Relaxed structures: Pnma Co2Si(100) on P6/mmm AlB2(0001)

3 cells of Co2Si(100) on 10 of AlB2(0001), with [011] along [5-4-10]; the film is strained by +3.5% and −2.6% in the plane and +0.0% along its normal. The learned potential PET-MAD placed the film on the substrate, for up to three pairs of terminations. DFT then relaxed up to 6 Å on each side of the interface, with the rest of the substrate held and the rest of the film rigid, and the same atoms of each slab alone.

The interface (40 Al, 80 B, 60 Co and 30 Si atoms), relaxed in r2SCAN+rVV10:
210
Lattice="-1.4942 7.7639 0 -8.965 -5.1759 0 0 0 38.4" pbc="T T F"
B -7.457 -4.302 7.225
B -8.952 -3.439 7.224
B -5.964 -3.439 7.224
B -8.952 -1.714 7.225
B -5.963 -1.714 7.225
B -2.975 -1.714 7.225
B -7.458 -0.851 7.224
B -4.47 -0.851 7.224
B -1.481 -0.851 7.224
B -7.457 0.874 7.225
B -4.469 0.874 7.225
B -1.481 0.874 7.225
B -8.952 1.737 7.224
B -5.964 1.737 7.224
B -2.975 1.737 7.224
B -5.963 3.462 7.225
B -2.975 3.462 7.225
B -4.47 4.325 7.224
B -1.481 4.325 7.224
B -1.481 6.05 7.225
Al -8.953 -5.166 8.73
Al -7.459 -2.578 8.73
Al -4.471 -2.578 8.73
Al -8.953 0.01 8.73
Al -5.965 0.01 8.73
Al -2.976 0.01 8.73
Al -7.459 2.598 8.73
Al -4.471 2.598 8.73
Al -1.482 2.598 8.73
Al -2.976 5.186 8.73
B -8.957 -3.45 10.474
B -8.956 -1.725 10.474
B -5.968 -1.725 10.474
B -7.463 -0.862 10.474
B -4.474 -0.862 10.474
B -7.462 0.863 10.474
B -4.474 0.863 10.474
B -1.485 0.863 10.474
B -8.957 1.726 10.474
B -5.968 1.726 10.474
B -2.98 1.726 10.474
B -8.956 3.451 10.474
B -5.968 3.451 10.474
B -2.98 3.451 10.474
B -7.463 4.314 10.474
B -4.474 4.314 10.474
B -1.486 4.314 10.474
B -4.474 6.039 10.474
B -1.485 6.039 10.474
B -2.98 6.902 10.474
Al -7.471 -2.588 12.074
Al -4.482 -2.588 12.074
Al -8.965 0 12.074
Al -5.977 0 12.074
Al -2.988 0 12.074
Al 0 0 12.074
Al -7.471 2.588 12.074
Al -4.482 2.588 12.074
Al -1.494 2.588 12.074
Al -2.988 5.176 12.074
B -7.471 -4.313 13.706
B -8.965 -3.451 13.706
B -5.977 -3.451 13.706
B -8.965 -1.725 13.706
B -5.977 -1.725 13.706
B -2.988 -1.725 13.706
B -7.471 -0.863 13.706
B -4.482 -0.863 13.706
B -1.494 -0.863 13.706
B -7.471 0.863 13.706
B -4.482 0.863 13.706
B -1.494 0.863 13.706
B -8.965 1.725 13.706
B -5.977 1.725 13.706
B -2.988 1.725 13.706
B -5.977 3.451 13.706
B -2.988 3.451 13.706
B -4.482 4.313 13.706
B -1.494 4.313 13.706
B -1.494 6.039 13.706
Al -8.948 0.006 15.328
Al -2.985 5.138 15.345
Al -7.46 -2.606 15.378
Al -5.963 0.018 15.414
Al -2.979 0.015 15.369
Al -10.443 2.577 15.386
Al -7.448 2.559 15.419
Al -1.528 2.563 15.383
Al -5.953 5.133 15.373
Al -4.466 2.569 15.493
B -4.455 -0.886 16.742
B -8.97 -3.463 16.778
B -8.97 -1.747 16.828
B -7.451 4.291 16.764
B -1.488 4.302 16.845
B -4.466 6.024 16.822
B -1.497 6.021 16.82
B -2.976 6.896 16.832
B -1.486 0.845 16.873
B -7.457 0.856 16.927
B -8.959 1.713 16.936
B -5.96 1.71 16.921
B -7.473 -4.314 16.98
B -5.959 -1.755 16.974
B -7.437 -0.895 17.006
B -4.468 0.829 16.972
B -2.964 1.699 16.98
B -5.962 3.447 17.004
B -2.961 3.437 16.974
B -4.457 4.316 16.971
Al -8.94 -0.092 18.374
Al -2.948 5.646 18.629
Al -6.118 -3.478 18.83
Al -8.666 -2.845 18.813
Al -4.725 -1.05 18.791
Al -2.445 0.512 19.027
Al -6.128 1.271 19.126
Al -2.224 3.126 19.317
Al -5.022 3.886 19.279
Co -6.992 -1.175 19.447
Al -9.472 2.332 19.352
Co -3.05 -1.467 20.219
Co -1.201 5.339 20.227
Co -0.657 1.155 20.511
Co -4.112 1.904 20.472
Co -7.349 2.748 20.522
Co -5.224 -2.557 20.883
Si -8.038 0.513 21.025
Co -8.853 -1.736 21.088
Co -3.349 4.302 21.099
Si -4.695 -0.31 21.276
Si -2.628 6.652 21.274
Si -7.358 -3.361 21.369
Co -9.49 2.178 21.795
Si -1.933 2.709 21.832
Si -5.421 3.565 21.787
Co -2.617 0.456 21.871
Co -6.054 1.31 21.974
Co -6.737 -1.064 22.284
Co -1.302 4.959 22.523
Co -4.787 5.814 22.519
Co -0.297 1.532 22.859
Co -3.875 2.369 22.896
Co -7.412 3.302 22.862
Co -8.026 0.84 23.416
Co -4.574 -0.005 23.543
Co -2.54 6.91 23.519
Si -5.258 -2.259 23.586
Si -8.675 -1.403 23.578
Si -3.237 4.627 23.621
Si -2.476 0.758 24.108
Si -9.435 2.476 24.086
Si -5.988 1.625 24.169
Co -1.796 3.016 24.242
Co -5.326 3.887 24.233
Co -7.296 -3.02 24.273
Co -6.625 -0.67 24.807
Co -3.104 -1.508 24.866
Co -1.096 5.405 24.862
Co -0.53 1.083 25.261
Co -4.015 1.955 25.271
Co -7.516 2.817 25.265
Co -5.317 -2.566 25.889
Co -8.803 -1.703 25.889
Co -3.324 4.336 25.889
Si -4.646 -0.305 26.008
Si -8.133 0.558 26.008
Si -2.654 6.596 26.008
Si -7.386 -3.324 26.501
Si -1.907 2.715 26.501
Si -5.393 3.577 26.501
Co -2.577 0.446 26.634
Co -6.064 1.308 26.634
Co -9.55 2.171 26.634
Co -6.751 -1.033 27.246
Co -1.272 5.006 27.246
Co -4.759 5.868 27.246
Co -0.377 1.498 27.642
Co -3.864 2.36 27.642
Co -7.35 3.223 27.642
Si -5.216 -2.242 28.343
Si -8.703 -1.379 28.343
Co -4.547 0.022 28.287
Co -8.033 0.885 28.287
Si -3.224 4.659 28.343
Co -2.555 6.924 28.287
Co -7.289 -2.999 28.944
Si -2.485 0.743 28.924
Si -5.971 1.606 28.924
Si -9.457 2.469 28.924
Co -1.81 3.04 28.944
Co -5.296 3.903 28.944
Co -3.133 -1.548 29.672
Co -6.62 -0.685 29.672
Co -1.141 5.354 29.672
Co -0.499 1.191 30.05
Co -3.986 2.053 30.05
Co -7.472 2.916 30.05
Co -5.325 -2.574 30.562
Co -8.812 -1.712 30.562
Co -3.333 4.327 30.562
Si -4.639 -0.261 30.679
Si -8.126 0.602 30.679
Si -2.647 6.641 30.679
Si -7.415 -3.388 31.166
Si -1.936 2.651 31.166
Si -5.423 3.513 31.166
Co -2.573 0.482 31.255
Co -6.059 1.345 31.255
Co -9.546 2.207 31.255

The strained slab of Pnma Co2Si(100) alone (60 Co and 30 Si atoms), relaxed in r2SCAN+rVV10:
90
Lattice="-1.4942 7.7639 0 -8.965 -5.1759 0 0 0 24" pbc="T T F"
Co -6.695 -1.008 6.502
Co -1.217 5.03 6.502
Co -4.703 5.893 6.502
Co -0.513 0.997 6.78
Co -4 1.86 6.78
Co -7.486 2.723 6.78
Si -4.646 -0.339 7.342
Si -8.133 0.524 7.342
Si -2.654 6.562 7.342
Si -7.406 -3.461 7.524
Si -1.927 2.578 7.524
Si -5.414 3.44 7.524
Co -5.31 -2.615 7.6
Co -8.797 -1.752 7.599
Co -3.318 4.286 7.6
Co -2.592 0.362 8.077
Co -6.078 1.225 8.077
Co -9.565 2.087 8.077
Co -6.756 -1.071 8.758
Co -1.278 4.968 8.758
Co -4.764 5.831 8.758
Co -0.382 1.467 9.068
Co -3.868 2.33 9.068
Co -7.354 3.192 9.068
Co -4.552 -0.034 9.719
Co -8.038 0.829 9.719
Co -2.559 6.867 9.719
Si -5.229 -2.305 9.889
Si -8.715 -1.442 9.889
Si -3.237 4.596 9.889
Si -2.48 0.736 10.314
Si -5.966 1.599 10.314
Si -9.452 2.462 10.314
Co -7.299 -3.067 10.476
Co -1.82 2.971 10.476
Co -5.307 3.834 10.476
Co -3.109 -1.535 11.097
Co -6.595 -0.673 11.097
Co -1.116 5.366 11.097
Co -0.538 1.046 11.488
Co -4.025 1.908 11.488
Co -7.511 2.771 11.488
Co -5.321 -2.606 12.128
Co -8.807 -1.743 12.128
Co -3.329 4.295 12.128
Si -4.651 -0.345 12.247
Si -8.137 0.517 12.247
Si -2.658 6.556 12.247
Si -7.39 -3.364 12.74
Si -1.911 2.674 12.74
Si -5.398 3.537 12.74
Co -2.581 0.405 12.873
Co -6.068 1.268 12.873
Co -9.554 2.131 12.873
Co -6.755 -1.073 13.485
Co -1.277 4.965 13.485
Co -4.763 5.828 13.485
Co -0.382 1.457 13.881
Co -3.868 2.32 13.881
Co -7.354 3.183 13.881
Co -4.551 -0.018 14.526
Co -8.038 0.845 14.526
Co -2.559 6.884 14.526
Si -5.221 -2.282 14.582
Si -8.707 -1.419 14.582
Si -3.229 4.619 14.582
Co -7.293 -3.039 15.183
Si -2.489 0.703 15.163
Si -5.975 1.566 15.163
Si -9.462 2.428 15.163
Co -1.814 3 15.183
Co -5.301 3.862 15.183
Co -3.137 -1.588 15.911
Co -6.624 -0.725 15.911
Co -1.145 5.313 15.911
Co -0.503 1.151 16.289
Co -3.99 2.013 16.289
Co -7.476 2.876 16.289
Co -5.33 -2.615 16.801
Co -8.816 -1.752 16.801
Co -3.337 4.287 16.801
Si -4.644 -0.301 16.918
Si -8.13 0.562 16.918
Si -2.652 6.6 16.918
Si -7.419 -3.428 17.405
Si -1.941 2.611 17.405
Si -5.427 3.473 17.405
Co -2.577 0.442 17.494
Co -6.064 1.305 17.494
Co -9.55 2.167 17.494

The interface (40 Al, 80 B, 60 Co and 30 Si atoms), relaxed in r2SCAN+rVV10:
210
Lattice="-1.4942 7.7639 0 -8.965 -5.1759 0 0 0 38.4" pbc="T T F"
B -7.457 -4.302 7.095
B -8.952 -3.439 7.094
B -5.964 -3.439 7.094
B -8.952 -1.714 7.095
B -5.963 -1.714 7.095
B -2.975 -1.714 7.095
B -7.458 -0.851 7.094
B -4.47 -0.851 7.094
B -1.481 -0.851 7.094
B -7.457 0.874 7.095
B -4.469 0.874 7.095
B -1.481 0.874 7.095
B -8.952 1.737 7.094
B -5.964 1.737 7.094
B -2.975 1.737 7.094
B -5.963 3.462 7.095
B -2.975 3.462 7.095
B -4.47 4.325 7.094
B -1.481 4.325 7.094
B -1.481 6.05 7.095
Al -8.953 -5.166 8.6
Al -7.459 -2.578 8.6
Al -4.471 -2.578 8.6
Al -8.953 0.01 8.6
Al -5.965 0.01 8.6
Al -2.976 0.01 8.6
Al -7.459 2.598 8.6
Al -4.471 2.598 8.6
Al -1.482 2.598 8.6
Al -2.976 5.186 8.6
B -8.957 -3.45 10.344
B -8.956 -1.725 10.344
B -5.968 -1.725 10.344
B -7.463 -0.862 10.344
B -4.474 -0.862 10.344
B -7.462 0.863 10.344
B -4.474 0.863 10.344
B -1.485 0.863 10.344
B -8.957 1.726 10.344
B -5.968 1.726 10.344
B -2.98 1.726 10.344
B -8.956 3.451 10.344
B -5.968 3.451 10.344
B -2.98 3.451 10.344
B -7.463 4.314 10.344
B -4.474 4.314 10.344
B -1.486 4.314 10.344
B -4.474 6.039 10.344
B -1.485 6.039 10.344
B -2.98 6.902 10.344
Al -7.471 -2.588 11.944
Al -4.482 -2.588 11.944
Al -8.965 0 11.944
Al -5.977 0 11.944
Al -2.988 0 11.944
Al 0 0 11.944
Al -7.471 2.588 11.944
Al -4.482 2.588 11.944
Al -1.494 2.588 11.944
Al -2.988 5.176 11.944
B -7.471 -4.313 13.576
B -8.965 -3.451 13.576
B -5.977 -3.451 13.576
B -8.965 -1.725 13.576
B -5.977 -1.725 13.576
B -2.988 -1.725 13.576
B -7.471 -0.863 13.576
B -4.482 -0.863 13.576
B -1.494 -0.863 13.576
B -7.471 0.863 13.576
B -4.482 0.863 13.576
B -1.494 0.863 13.576
B -8.965 1.725 13.576
B -5.977 1.725 13.576
B -2.988 1.725 13.576
B -5.977 3.451 13.576
B -2.988 3.451 13.576
B -4.482 4.313 13.576
B -1.494 4.313 13.576
B -1.494 6.039 13.576
Al -7.456 -2.577 15.212
Al -8.974 0.019 15.221
Al -5.956 -0.004 15.241
Al -7.479 2.609 15.205
Al -4.468 2.586 15.236
Al -1.494 2.579 15.223
Al -4.483 -2.529 15.274
Al -2.984 -0.002 15.345
Al -0.022 0.007 15.285
Al -2.994 5.24 15.292
B -4.488 4.355 16.646
B -5.985 1.754 16.69
B -5.982 3.478 16.744
B -1.49 4.345 16.731
B -7.465 -4.305 16.752
B -8.95 -3.427 16.816
B -5.976 -3.429 16.764
B -8.954 -1.706 16.8
B -5.982 -1.708 16.81
B -7.469 -0.845 16.819
B -7.478 0.897 16.835
B -4.492 0.905 16.802
B -1.486 0.884 16.819
B -8.965 1.749 16.792
B -2.992 1.758 16.795
B -3 3.492 16.783
B -2.994 -1.701 16.858
B -1.479 6.063 16.865
B -4.483 -0.844 16.968
B -1.494 -0.84 16.951
Al -9.033 0.005 18.44
Al -1.581 2.876 18.411
Al -7.314 -2.678 18.453
Al -6.071 0.256 18.464
Al -7.288 2.695 18.517
Al -4.634 3.802 18.627
Al -0.32 0.42 18.842
Al -3.661 1.207 19
Al -4.527 -1.576 19.414
Al -2.636 5.538 19.488
Co -5.478 2.288 20.105
Co -8.79 3.375 20.15
Co -1.801 1.635 20.263
Co -0.984 4.165 20.422
Co -6.629 -1.867 20.541
Co -4.583 4.936 20.652
Si -2.485 -0.548 20.938
Si -9.34 1.184 20.886
Si -5.987 0.27 21.026
Si -8.672 -2.76 21.112
Si -6.735 4.159 21.11
Si -3.153 3.287 21.157
Co -0.351 0.186 21.519
Co -3.86 1.105 21.585
Co -7.353 1.972 21.633
Co -4.565 -1.294 22.04
Co -2.514 5.582 22.015
Co -8.041 -0.41 22.062
Co -5.123 3.109 22.443
Co -7.124 -3.781 22.5
Co -1.587 2.265 22.524
Co -2.309 -0.187 23.148
Si -6.49 -1.579 23.23
Co -5.788 0.699 23.209
Co -9.307 1.534 23.158
Si -4.482 5.313 23.208
Si -0.997 4.462 23.258
Si -0.243 0.601 23.738
Si -3.717 1.46 23.78
Si -7.23 2.322 23.796
Co -8.552 -2.329 23.898
Co -3.074 3.702 23.877
Co -6.566 4.571 23.87
Co -4.356 -0.839 24.471
Co -7.857 0.027 24.476
Co -2.381 6.066 24.47
Co -1.775 1.783 24.909
Co -5.266 2.66 24.895
Co -8.765 3.513 24.906
Co -6.572 -1.88 25.518
Co -1.098 4.159 25.529
Co -4.582 5.019 25.506
Si -2.417 -0.486 25.637
Si -5.904 0.376 25.637
Si -9.39 1.239 25.637
Si -8.643 -2.643 26.143
Si -3.164 3.396 26.143
Si -6.651 4.258 26.143
Co -0.348 0.272 26.262
Co -3.834 1.135 26.262
Co -7.32 1.997 26.262
Co -4.523 -1.214 26.859
Co -8.009 -0.352 26.859
Co -2.531 5.687 26.859
Co -7.117 -3.865 27.286
Co -1.639 2.173 27.286
Co -5.125 3.036 27.286
Co -2.318 -0.166 27.922
Co -5.804 0.696 27.922
Co -9.29 1.559 27.922
Si -6.479 -1.572 27.957
Si -1 4.467 27.957
Si -4.486 5.33 27.957
Si -0.239 0.602 28.536
Si -3.725 1.465 28.536
Si -7.212 2.328 28.536
Co -8.542 -2.308 28.59
Co -3.064 3.731 28.59
Co -6.55 4.593 28.59
Co -4.372 -0.818 29.233
Co -7.858 0.045 29.233
Co -2.38 6.083 29.233
Co -7.229 -4.158 29.719
Co -1.75 1.881 29.719
Co -5.236 2.744 29.719
Co -6.567 -1.877 30.195
Co -1.088 4.161 30.195
Co -4.575 5.024 30.195
Si -2.43 -0.524 30.542
Si -5.917 0.338 30.542
Si -9.403 1.201 30.542
Si -8.64 -2.653 30.892
Co -0.345 0.288 30.864
Co -3.832 1.151 30.864
Co -7.318 2.013 30.864
Si -3.161 3.386 30.892
Si -6.648 4.248 30.892
Co -4.521 -1.28 31.454
Co -8.007 -0.417 31.454
Co -2.529 5.622 31.454

The strained slab of Pnma Co2Si(100) alone (60 Co and 30 Si atoms), relaxed in r2SCAN+rVV10:
90
Lattice="-1.4942 7.7639 0 -8.965 -5.1759 0 0 0 25.6" pbc="T T F"
Co -1.808 1.729 7.213
Co -5.294 2.591 7.213
Co -8.781 3.454 7.213
Co -6.587 -1.862 7.818
Si -2.439 -0.477 7.779
Si -5.925 0.386 7.779
Si -9.412 1.248 7.779
Co -1.109 4.177 7.818
Co -4.596 5.04 7.818
Si -8.668 -2.659 8.108
Si -3.19 3.379 8.108
Si -6.676 4.241 8.107
Co -0.358 0.318 8.505
Co -3.844 1.181 8.506
Co -7.33 2.044 8.505
Co -4.497 -1.085 8.953
Co -7.983 -0.223 8.953
Co -2.505 5.815 8.953
Co -7.131 -3.815 9.442
Co -1.652 2.224 9.442
Co -5.139 3.086 9.442
Si -6.482 -1.53 10.124
Co -2.33 -0.12 10.084
Co -5.817 0.743 10.084
Co -9.303 1.606 10.084
Si -1.004 4.509 10.124
Si -4.49 5.371 10.124
Si -0.263 0.626 10.726
Si -3.75 1.489 10.726
Si -7.236 2.352 10.726
Co -8.561 -2.293 10.765
Co -3.083 3.746 10.765
Co -6.569 4.609 10.765
Co -4.386 -0.799 11.369
Co -7.872 0.064 11.368
Co -2.393 6.102 11.369
Co -1.802 1.826 11.835
Co -5.288 2.688 11.835
Co -8.774 3.551 11.835
Co -6.584 -1.847 12.41
Co -1.105 4.192 12.41
Co -4.591 5.055 12.41
Si -2.432 -0.453 12.55
Si -5.919 0.41 12.55
Si -9.405 1.272 12.55
Si -8.658 -2.61 13.057
Si -3.179 3.429 13.057
Si -6.666 4.292 13.057
Co -0.362 0.305 13.176
Co -3.849 1.168 13.176
Co -7.335 2.031 13.176
Co -4.538 -1.181 13.772
Co -8.024 -0.318 13.772
Co -2.546 5.72 13.772
Co -7.132 -3.832 14.2
Co -1.653 2.206 14.2
Co -5.14 3.069 14.2
Co -2.333 -0.133 14.836
Co -5.819 0.729 14.836
Co -9.305 1.592 14.836
Si -6.494 -1.539 14.871
Si -1.015 4.5 14.871
Si -4.501 5.363 14.871
Si -0.254 0.635 15.45
Si -3.74 1.498 15.45
Si -7.227 2.361 15.45
Co -8.557 -2.275 15.504
Co -3.079 3.764 15.504
Co -6.565 4.626 15.504
Co -4.387 -0.785 16.147
Co -7.873 0.078 16.147
Co -2.395 6.116 16.147
Co -7.243 -4.125 16.633
Co -1.765 1.914 16.633
Co -5.251 2.777 16.633
Co -6.582 -1.844 17.109
Co -1.103 4.194 17.109
Co -4.59 5.057 17.109
Si -2.445 -0.491 17.456
Si -5.932 0.371 17.456
Si -9.418 1.234 17.456
Si -8.655 -2.62 17.806
Co -0.36 0.321 17.778
Co -3.846 1.184 17.778
Co -7.333 2.046 17.778
Si -3.176 3.419 17.806
Si -6.662 4.281 17.806
Co -4.536 -1.246 18.368
Co -8.022 -0.384 18.368
Co -2.543 5.655 18.368

The interface (40 Al, 80 B, 60 Co and 30 Si atoms), relaxed in r2SCAN+rVV10:
210
Lattice="-1.4942 7.7639 0 -8.965 -5.1759 0 0 0 38.4" pbc="T T F"
Al -8.96 -5.167 7.26
Al -7.466 -2.579 7.26
Al -4.478 -2.579 7.26
Al -8.96 0.009 7.26
Al -5.972 0.009 7.26
Al -2.984 0.009 7.26
Al -7.466 2.597 7.26
Al -4.478 2.597 7.26
Al -1.49 2.597 7.26
Al -2.984 5.185 7.26
B -7.464 -4.31 9.042
B -8.96 -3.447 9.043
B -5.972 -3.447 9.043
B -8.958 -1.722 9.042
B -5.97 -1.722 9.042
B -2.982 -1.722 9.042
B -7.466 -0.859 9.043
B -4.478 -0.859 9.043
B -1.489 -0.859 9.043
B -7.464 0.866 9.042
B -4.476 0.866 9.042
B -1.487 0.866 9.042
B -8.96 1.729 9.043
B -5.972 1.729 9.043
B -2.983 1.729 9.043
B -5.97 3.454 9.042
B -2.982 3.454 9.042
B -4.478 4.317 9.043
B -1.489 4.317 9.043
B -1.487 6.042 9.042
Al -7.472 -2.584 10.631
Al -4.484 -2.584 10.631
Al -8.966 0.004 10.631
Al -5.978 0.004 10.631
Al -2.99 0.004 10.631
Al -0.001 0.004 10.631
Al -7.472 2.592 10.631
Al -4.484 2.592 10.631
Al -1.495 2.592 10.631
Al -2.99 5.18 10.631
B -7.471 -4.313 12.257
B -8.965 -3.451 12.257
B -5.977 -3.451 12.257
B -8.965 -1.725 12.257
B -5.977 -1.725 12.257
B -2.988 -1.725 12.257
B -7.471 -0.863 12.257
B -4.482 -0.863 12.257
B -1.494 -0.863 12.257
B -7.471 0.863 12.257
B -4.482 0.863 12.257
B -1.494 0.863 12.257
B -8.965 1.725 12.257
B -5.977 1.725 12.257
B -2.988 1.725 12.257
B -5.977 3.451 12.257
B -2.988 3.451 12.257
B -4.482 4.313 12.257
B -1.494 4.313 12.257
B -1.494 6.039 12.257
Al -7.471 -2.588 13.889
Al -4.482 -2.588 13.889
Al -8.965 0 13.889
Al -5.977 0 13.889
Al -2.988 0 13.889
Al 0 0 13.889
Al -7.471 2.588 13.889
Al -4.482 2.588 13.889
Al -1.494 2.588 13.889
Al -2.988 5.176 13.889
B -5.982 3.45 15.447
B -8.963 -3.454 15.521
B -8.969 -1.725 15.498
B -5.984 -1.721 15.492
B -2.988 -1.725 15.494
B -7.475 -0.863 15.512
B -4.486 -0.861 15.502
B -1.495 -0.862 15.511
B -7.473 0.858 15.534
B -4.482 0.857 15.514
B -1.491 0.857 15.537
B -8.971 1.725 15.542
B -5.98 1.724 15.504
B -2.985 1.718 15.487
B -8.964 3.45 15.505
B -2.991 3.446 15.481
B -7.471 4.31 15.476
B -4.48 4.311 15.464
B -1.495 4.309 15.493
B -1.5 6.034 15.537
Al -4.496 -2.547 17.12
Al -4.476 2.542 17.126
Al -7.509 -2.585 17.192
Al -8.965 -0.014 17.246
Al -7.548 2.529 17.193
Al -1.47 2.577 17.194
Al -2.967 5.219 17.2
Al -6.022 0.02 17.276
Al -2.97 0.014 17.258
Al -1.5 7.754 17.298
B -5.976 3.445 18.353
B -3.035 3.454 18.53
B -4.502 -0.873 18.598
B -4.518 4.328 18.601
B -5.968 -1.761 18.693
B -8.989 -1.718 18.737
B -3.003 -1.721 18.746
B -7.463 -0.896 18.744
B -3.064 1.741 18.68
B -8.959 3.403 18.734
B -7.443 4.251 18.658
B -1.545 4.301 18.721
B -8.986 -3.468 18.794
B -1.52 -0.815 18.752
B -4.52 0.829 18.756
B -1.53 0.911 18.813
B -8.978 1.668 18.847
B -1.532 6.014 18.817
B -7.471 0.864 18.857
B -5.965 1.796 18.903
Co -7.387 -2.747 19.985
Co -1.997 2.751 20.091
Co -5.636 3.553 20.183
Co -8.693 -0.145 20.278
Co -3.048 5.849 20.396
Co -4.963 -1.059 20.48
Co -7.852 2.311 20.531
Co -4.38 1.434 20.746
Co -0.905 0.584 20.827
Si -3.67 3.653 21.29
Si -5.68 -3.171 21.359
Si -9.119 -2.346 21.377
Si -2.927 -0.202 21.517
Si -6.433 0.746 21.517
Si -9.909 1.569 21.514
Co -7.037 -1.381 21.919
Co -1.579 4.509 21.894
Co -5.044 5.346 21.904
Co -7.733 -3.982 22.289
Co -2.335 2.038 22.388
Co -5.841 2.87 22.407
Co -4.836 -0.409 22.811
Co -8.373 0.461 22.777
Co -2.86 6.467 22.789
Co -5.55 -2.846 23.535
Co -9.021 -1.982 23.541
Si -0.73 0.937 23.539
Co -3.538 4.047 23.515
Si -4.239 1.791 23.585
Si -7.737 2.654 23.602
Si -6.967 -1.223 24.137
Si -1.486 4.825 24.1
Si -4.965 5.684 24.099
Co -2.802 0.176 24.189
Co -6.316 1.025 24.186
Co -9.801 1.913 24.187
Co -7.608 -3.525 24.797
Co -2.116 2.521 24.807
Co -5.606 3.388 24.812
Co -5.01 -0.878 25.217
Co -8.505 -0.001 25.206
Co -3.023 6.029 25.215
Co -0.839 0.627 25.849
Co -4.325 1.489 25.849
Co -7.812 2.352 25.849
Si -5.648 -3.152 25.968
Si -9.134 -2.289 25.968
Si -3.655 3.75 25.968
Si -2.908 -0.132 26.46
Si -6.394 0.731 26.46
Si -9.881 1.593 26.46
Co -7.065 -1.538 26.594
Co -1.586 4.5 26.594
Co -5.072 5.363 26.594
Co -7.752 -3.88 27.206
Co -2.274 2.159 27.206
Co -5.76 3.022 27.206
Co -4.865 -0.486 27.602
Co -8.351 0.376 27.602
Co -2.873 6.415 27.602
Co -5.548 -2.824 28.247
Co -9.034 -1.961 28.247
Co -3.556 4.077 28.247
Si -0.739 0.95 28.303
Si -4.226 1.813 28.303
Si -7.712 2.675 28.303
Si -6.972 -1.241 28.884
Co -2.811 0.194 28.904
Co -6.298 1.056 28.904
Co -9.784 1.919 28.904
Si -1.494 4.798 28.884
Si -4.98 5.661 28.884
Co -7.621 -3.532 29.632
Co -2.142 2.507 29.632
Co -5.628 3.37 29.632
Co -4.987 -0.793 30.01
Co -8.473 0.07 30.01
Co -2.995 6.108 30.01
Co -0.848 0.618 30.522
Co -4.334 1.48 30.522
Co -7.821 2.343 30.522
Si -5.641 -3.107 30.639
Si -9.127 -2.244 30.639
Si -3.648 3.794 30.639
Si -2.938 -0.196 31.126
Si -6.424 0.667 31.126
Si -9.911 1.53 31.126
Co -7.061 -1.502 31.215
Co -1.582 4.537 31.215
Co -5.068 5.399 31.215
